Relaxed structures from a DFT study of these cases:
- rutile TiO2 with 1 Mg for Ti and 2 interstitial H in 16 formula units; lowest arrangement found, stress-free
- anatase TiO2 with 1 Mg for Ti and 2 interstitial H in 16 formula units; lowest arrangement found, stress-free

They can include metastable forms, forms that only their symmetry keeps from distorting, and reference structures, such as a clean host or a free molecule. Many lattices were held, and may come from another functional. Learned potentials proposed many of the starting structures, and made any amorphous part.

A crystal, started in the rutile structure (2 H, 1 Mg, 32 O and 15 Ti atoms), loosely relaxed in PBEsol with the lattice free:
50
Lattice="4.6707 4.541 5.9092 4.6705 4.5367 -5.9058 -4.6838 4.5498 -5.9059" pbc="T T T"
O 0.801 8.209 -10.308
O 1.519 10.388 -8.846
Ti -2.313 6.712 -7.392
O 0.874 8.162 -7.383
Ti 2.342 6.647 -7.295
Ti 2.351 11.292 -7.336
Ti 0.061 8.964 -5.96
O -3.192 5.902 -5.883
O 1.474 5.874 -5.865
O 3.21 7.74 -5.881
O 1.512 10.412 -5.883
Ti -4.622 4.535 -5.838
O 0.82 3.521 -4.409
O -0.848 5.478 -4.414
O 3.807 5.496 -4.419
Ti -2.269 6.809 -4.414
Ti 2.408 6.923 -4.403
O 5.582 8.147 -4.417
O 0.87 8.162 -4.406
O 3.847 10.016 -4.415
Ti 2.483 11.294 -4.425
Ti 0.19 4.571 -2.952
Ti 4.603 4.564 -2.971
O 1.497 5.886 -2.953
O 3.214 3.208 -2.932
O -1.551 3.371 -2.876
H -2.164 4.15 -2.85
O 3.226 7.748 -2.939
Ti 0.032 9.003 -2.871
Ti 4.814 9.052 -2.931
O 1.513 10.411 -2.944
O 6.115 10.375 -2.825
O 0.877 3.578 -1.483
O -0.853 5.485 -1.473
O 3.801 10.012 -1.451
O 3.838 5.473 -1.444
Ti 2.416 6.788 -1.401
O 5.563 8.118 -1.448
O 0.887 8.179 -1.45
O 1.441 5.841 -0.104
O 3.223 7.778 -0.054
O 3.245 3.218 0.031
Ti 0.08 4.557 -0.032
O 7.903 7.743 0.011
Ti 4.611 9.024 0.022
O 3.955 5.637 1.506
H 4.54 6.445 1.48
Mg 2.24 6.793 1.5
O 3.241 3.231 2.949
O 3.833 5.491 4.423

A crystal, started in the rutile structure (2 H, 1 Mg, 32 O and 15 Ti atoms), loosely relaxed in PBEsol with the lattice free:
50
Lattice="4.6633 4.5395 5.9074 4.674 4.5354 -5.9126 -4.6812 4.5534 -5.9042" pbc="T T T"
O 0.784 8.18 -10.321
O 1.484 10.372 -8.869
Ti -2.237 6.743 -7.374
O 0.797 8.172 -7.393
Ti 2.376 11.332 -7.387
Ti 2.074 6.786 -7.318
O -3.215 5.879 -5.903
O 1.432 5.867 -5.875
O 3.147 7.747 -5.902
O 1.446 10.425 -5.91
Ti 4.685 13.518 -5.834
O 0.836 3.573 -4.424
O -0.891 5.462 -4.43
O 3.783 5.478 -4.441
Ti -2.344 6.748 -4.45
Ti 2.42 6.876 -4.447
O 0.848 8.149 -4.449
O 5.535 8.13 -4.439
O 3.792 10.011 -4.44
Ti 2.33 11.243 -4.421
Ti 0 9.002 -3.06
O 3.172 3.2 -2.958
Ti 0.149 4.555 -2.968
Ti 4.554 4.555 -2.961
O 1.446 5.883 -2.958
O 3.179 7.744 -2.958
Ti 4.767 9.025 -2.962
O 1.471 10.4 -2.961
O -1.603 3.396 -2.895
H -2.201 4.188 -2.937
O 6.091 10.355 -2.853
H -0.192 1.956 -1.485
O 0.768 3.503 -1.498
O -0.891 5.494 -1.473
O 3.771 5.486 -1.486
O 5.517 8.109 -1.473
O 0.817 8.174 -1.469
O 3.778 10.004 -1.475
Ti 2.264 6.86 -1.443
O 1.407 5.821 -0.117
O 3.188 7.758 -0.079
O 3.187 3.192 -0.008
Ti 0.022 4.582 -0.024
Ti 4.587 4.615 -0.005
O 7.856 7.758 -0.02
Ti 4.581 8.967 0.015
O 3.835 5.431 1.482
Mg 2.295 6.761 1.489
O 3.194 3.213 2.967
O 3.869 5.695 4.394

A crystal, started in the rutile structure (2 H, 1 Mg, 32 O and 15 Ti atoms), loosely relaxed in PBEsol with the lattice free:
50
Lattice="4.5397 4.6783 5.9098 4.5401 4.6747 -5.9072 -4.549 4.684 -5.9069" pbc="T T T"
O 1 8.565 -10.326
O -1.305 7.917 -8.772
Ti 2.206 11.589 -7.486
Ti -2.201 6.969 -7.409
Ti 2.227 7.085 -7.428
O 0.937 8.495 -7.377
O 3.405 12.496 -5.952
Ti 4.555 4.879 -5.881
O 1.289 6.156 -5.88
O -1.318 7.904 -5.908
O 3.181 7.869 -5.9
Ti 4.437 9.303 -5.903
H 4.196 11.894 -5.95
O 0.905 3.872 -4.428
H -1.928 4.865 -4.414
O -1.119 5.454 -4.425
O 3.58 5.539 -4.427
Ti 2.146 7.053 -4.421
O 0.933 8.516 -4.422
O 5.467 8.511 -4.429
O 3.617 10.17 -4.428
Ti 4.471 4.608 -2.97
O 1.294 6.154 -2.964
O 5.873 6.173 -2.978
O -1.332 7.893 -2.96
O 3.189 7.884 -2.954
Ti 4.453 9.388 -2.99
O -1.345 3.197 -2.943
Ti 0.119 4.61 -2.893
Ti 0.068 9.426 -2.897
O 5.86 10.829 -2.949
O 0.936 3.81 -1.451
O -0.934 5.524 -1.473
O 3.589 5.566 -1.479
Ti 2.28 7.091 -1.451
O 0.955 8.514 -1.476
O 5.51 8.479 -1.465
O 3.622 10.207 -1.47
O 5.855 6.139 -0.091
O 1.349 1.519 0.013
Ti 4.576 4.815 -0.022
O 1.262 6.211 0.008
O 3.203 7.875 0.006
Ti 4.673 9.278 -0.044
Ti 2.31 2.565 1.458
O 3.602 5.565 1.477
Ti 2.251 6.945 1.472
Mg 6.794 7.025 1.477
O 5.848 6.133 3.065
O 3.582 5.549 4.454

A crystal, started in the rutile structure (2 H, 1 Mg, 32 O and 15 Ti atoms), loosely relaxed in PBEsol with the lattice free:
50
Lattice="4.5444 4.6767 5.907 4.5474 4.6816 -5.913 -4.5354 4.6725 -5.9108" pbc="T T T"
O 0.965 8.466 -10.344
O -1.317 7.868 -8.87
Ti 0.12 9.254 -8.887
Ti 2.309 6.935 -7.375
O 0.95 8.479 -7.402
Ti -2.144 7.047 -7.319
Ti -4.453 4.738 -5.967
O 1.321 6.144 -5.897
O -1.304 7.886 -5.883
O 3.236 7.862 -5.913
O 3.215 12.563 -5.934
O 1.146 8.565 -4.5
H 1.928 9.182 -4.487
O 0.937 3.828 -4.434
O -0.948 5.527 -4.437
O 3.636 5.521 -4.428
Ti 2.308 6.825 -4.447
O 5.462 8.49 -4.429
O 3.506 10.184 -4.404
Ti -0.079 4.719 -2.956
O 5.875 6.135 -2.963
O 1.317 6.156 -2.966
O -1.377 7.808 -2.958
Mg -0.016 9.264 -2.965
Ti 4.473 9.307 -2.971
O 5.886 10.803 -2.959
O -1.256 3.138 -2.949
O 3.211 7.868 -2.95
O 0.944 3.827 -1.48
O -0.946 5.527 -1.472
O 3.619 5.544 -1.508
Ti 6.79 7.032 -1.506
Ti 2.207 7.062 -1.476
O 5.459 8.484 -1.482
O 3.589 10.233 -1.499
O 0.974 8.441 -1.39
Ti 4.495 4.816 -0.081
O 1.36 1.489 -0.015
Ti 0.005 4.578 -0.046
O 1.322 6.122 0
O 5.885 6.174 0.002
O 3.218 7.876 -0.006
Ti 4.513 9.253 0.014
O 3.578 5.544 1.386
Ti 6.911 7.122 1.412
Ti 2.267 2.366 1.528
Ti 2.266 6.87 1.479
O 5.741 6.285 2.963
H 4.923 6.856 2.969
O 3.574 5.553 4.529

A crystal, started in the rutile structure (MgTi15H2O32), loosely relaxed in PBEsol with the lattice free:
{"group": "Cm", "cell": {"a": 11.808, "b": 13.098, "c": 8.785, "beta": 132.11}, "sites": [["H", "4b", 0.4042, 0.1088, 0.3189], ["Mg", "2a", 0.1269, 0.5, 0.507], ["O", "2a", 0.024, 0, 0.804], ["O", "2a", 0.0278, 0.5, 0.7961], ["O", "2a", 0.2192, 0.5, 0.1946], ["O", "2a", 0.2213, 0, 0.1945], ["O", "2a", 0.2746, 0, 0.8019], ["O", "2a", 0.2809, 0.5, 0.8152], ["O", "2a", 0.4656, 0, 0.1863], ["O", "2a", 0.4728, 0.5, 0.1993], ["O", "4b", 0.001, 0.153, 0.0044], ["O", "4b", 0.0287, 0.2493, 0.3098], ["O", "4b", 0.2225, 0.2512, 0.7001], ["O", "4b", 0.2465, 0.0971, 0.5011], ["O", "4b", 0.2511, 0.3474, 0.0047], ["O", "4b", 0.2537, 0.1522, 0.0106], ["O", "4b", 0.257, 0.3988, 0.5031], ["O", "4b", 0.277, 0.2518, 0.3082], ["O", "4b", 0.4746, 0.2482, 0.7005], ["O", "4b", 0.4783, 0.1032, 0.4706], ["O", "4b", 0.4989, 0.1523, 0.0017], ["O", "4b", 0.4992, 0.4032, 0.5025], ["Ti", "2a", 0.0035, 0, 0.006], ["Ti", "2a", 0.118, 0, 0.4932], ["Ti", "2a", 0.2377, 0, 0.9806], ["Ti", "2a", 0.247, 0.5, 0.9893], ["Ti", "2a", 0.3604, 0.5, 0.488], ["Ti", "2a", 0.3654, 0, 0.5112], ["Ti", "2a", 0.4996, 0, 0.0147], ["Ti", "4b", 0.0102, 0.24, 0.524], ["Ti", "4b", 0.1279, 0.2523, 0.014], ["Ti", "4b", 0.2489, 0.2574, 0.5009], ["Ti", "4b", 0.3791, 0.2517, 0.0141]]}

A crystal, started in the rutile structure (2 H, 1 Mg, 32 O and 15 Ti atoms), relaxed in PBEsol with the lattice free:
50
Lattice="4.7072 4.5683 5.8945 4.6995 4.5762 -5.8946 -4.6645 4.5336 -5.9006" pbc="T T T"
O 0.843 8.188 -10.343
Ti 0.089 9.022 -8.918
O 1.516 10.435 -8.868
Ti 2.42 6.968 -7.353
O 0.91 8.127 -7.43
Ti 2.393 11.307 -7.389
O -3.136 5.814 -5.928
O 1.519 5.897 -5.911
O 3.251 7.764 -5.9
O 1.53 10.426 -5.915
O 0.874 3.595 -4.45
O -0.84 5.474 -4.44
O 3.819 5.499 -4.441
Ti -2.303 6.806 -4.422
Ti 2.371 6.82 -4.442
O 0.924 8.142 -4.446
O 5.582 8.166 -4.443
O 3.869 10.045 -4.435
Ti 2.401 11.379 -4.422
O 3.212 3.214 -2.972
Ti -0.102 4.502 -2.989
O 1.492 5.877 -2.986
O 3.223 7.743 -2.974
Ti 0.147 9.084 -2.957
O 1.542 10.428 -2.973
O -1.432 3.22 -2.896
Ti 4.547 9.074 -2.944
H 6.914 9.481 -2.898
O 6.291 10.258 -2.894
O 0.895 3.592 -1.494
O -0.852 5.472 -1.496
O 3.832 5.512 -1.457
Ti 2.322 6.671 -1.531
O 0.897 8.144 -1.488
O 5.558 8.143 -1.482
O 3.891 10.066 -1.508
Ti 2.338 2.317 -1.45
O 1.475 5.843 -0.094
O 3.159 7.95 -0.097
H 2.536 8.727 -0.09
O 3.227 3.206 -0.015
Ti 0.145 4.559 0.002
Ti 4.656 4.62 0.035
O 7.908 7.78 -0.019
Ti 4.903 9.134 -0.044
Ti 9.303 9.125 -0.032
O 3.9 5.454 1.457
Mg 2.375 6.816 1.452
O 3.178 3.25 2.933
O 3.852 5.488 4.39

A crystal, started in the rutile structure (MgTi15H2O32), relaxed in r2SCAN+rVV10 with the lattice free:
{"group": "P-1", "cell": {"a": 8.771, "b": 8.786, "c": 8.822, "alpha": 115.9, "beta": 117.74, "gamma": 95.34}, "sites": [["H", "2i", 0.4238, 0.1115, 0.2755], ["Mg", "1f", 0.5, 0, 0.5], ["O", "2i", 0.0201, 0.5299, 0.3027], ["O", "2i", 0.0221, 0.032, 0.8044], ["O", "2i", 0.1034, 0.4063, 0.0099], ["O", "2i", 0.1088, 0.9094, 0.5121], ["O", "2i", 0.1458, 0.3449, 0.4906], ["O", "2i", 0.1467, 0.8424, 0.9888], ["O", "2i", 0.2258, 0.7149, 0.6911], ["O", "2i", 0.2322, 0.2142, 0.1955], ["O", "2i", 0.2633, 0.7742, 0.2982], ["O", "2i", 0.2718, 0.2838, 0.8049], ["O", "2i", 0.3499, 0.1632, 0.5127], ["O", "2i", 0.3545, 0.6589, 0.0115], ["O", "2i", 0.3952, 0.0908, 0.9846], ["O", "2i", 0.3974, 0.5931, 0.4886], ["O", "2i", 0.478, 0.4656, 0.1937], ["O", "2i", 0.4913, 0.9539, 0.7065], ["Ti", "1a", 0, 0, 0], ["Ti", "1e", 0.5, 0.5, 0], ["Ti", "1g", 0, 0.5, 0.5], ["Ti", "2i", 0.1302, 0.6391, 0.0155], ["Ti", "2i", 0.1369, 0.1238, 0.5022], ["Ti", "2i", 0.231, 0.7409, 0.477], ["Ti", "2i", 0.2425, 0.2494, 0.995], ["Ti", "2i", 0.373, 0.8579, 0.9768], ["Ti", "2i", 0.3754, 0.3862, 0.5098]]}

A crystal, started in the rutile structure (MgTi15H2O32), relaxed in LDA with the lattice free:
{"group": "P-1", "cell": {"a": 8.685, "b": 8.705, "c": 8.738, "alpha": 118.03, "beta": 115.5, "gamma": 95.44}, "sites": [["H", "2i", 0.1443, 0.8447, 0.7296], ["Mg", "1g", 0, 0.5, 0.5], ["O", "2i", 0.0368, 0.5224, 0.2978], ["O", "2i", 0.0399, 0.0143, 0.8031], ["O", "2i", 0.0899, 0.8938, 0.4852], ["O", "2i", 0.0929, 0.3949, 0.9871], ["O", "2i", 0.1592, 0.8559, 0.0147], ["O", "2i", 0.1639, 0.3511, 0.5162], ["O", "2i", 0.2127, 0.7578, 0.7081], ["O", "2i", 0.216, 0.2292, 0.1961], ["O", "2i", 0.2834, 0.7717, 0.3022], ["O", "2i", 0.2857, 0.2703, 0.8063], ["O", "2i", 0.3411, 0.6452, 0.9852], ["O", "2i", 0.3437, 0.1448, 0.4879], ["O", "2i", 0.4054, 0.6049, 0.5152], ["O", "2i", 0.4126, 0.1088, 0.02], ["O", "2i", 0.4645, 0.978, 0.6921], ["O", "2i", 0.466, 0.4803, 0.1956], ["Ti", "1a", 0, 0, 0], ["Ti", "1e", 0.5, 0.5, 0], ["Ti", "1f", 0.5, 0, 0.5], ["Ti", "2i", 0.1148, 0.6236, 0.9854], ["Ti", "2i", 0.1341, 0.1248, 0.51], ["Ti", "2i", 0.2464, 0.7382, 0.4796], ["Ti", "2i", 0.2491, 0.2549, 0.0056], ["Ti", "2i", 0.3658, 0.378, 0.5011], ["Ti", "2i", 0.3941, 0.8799, 0.0207]]}
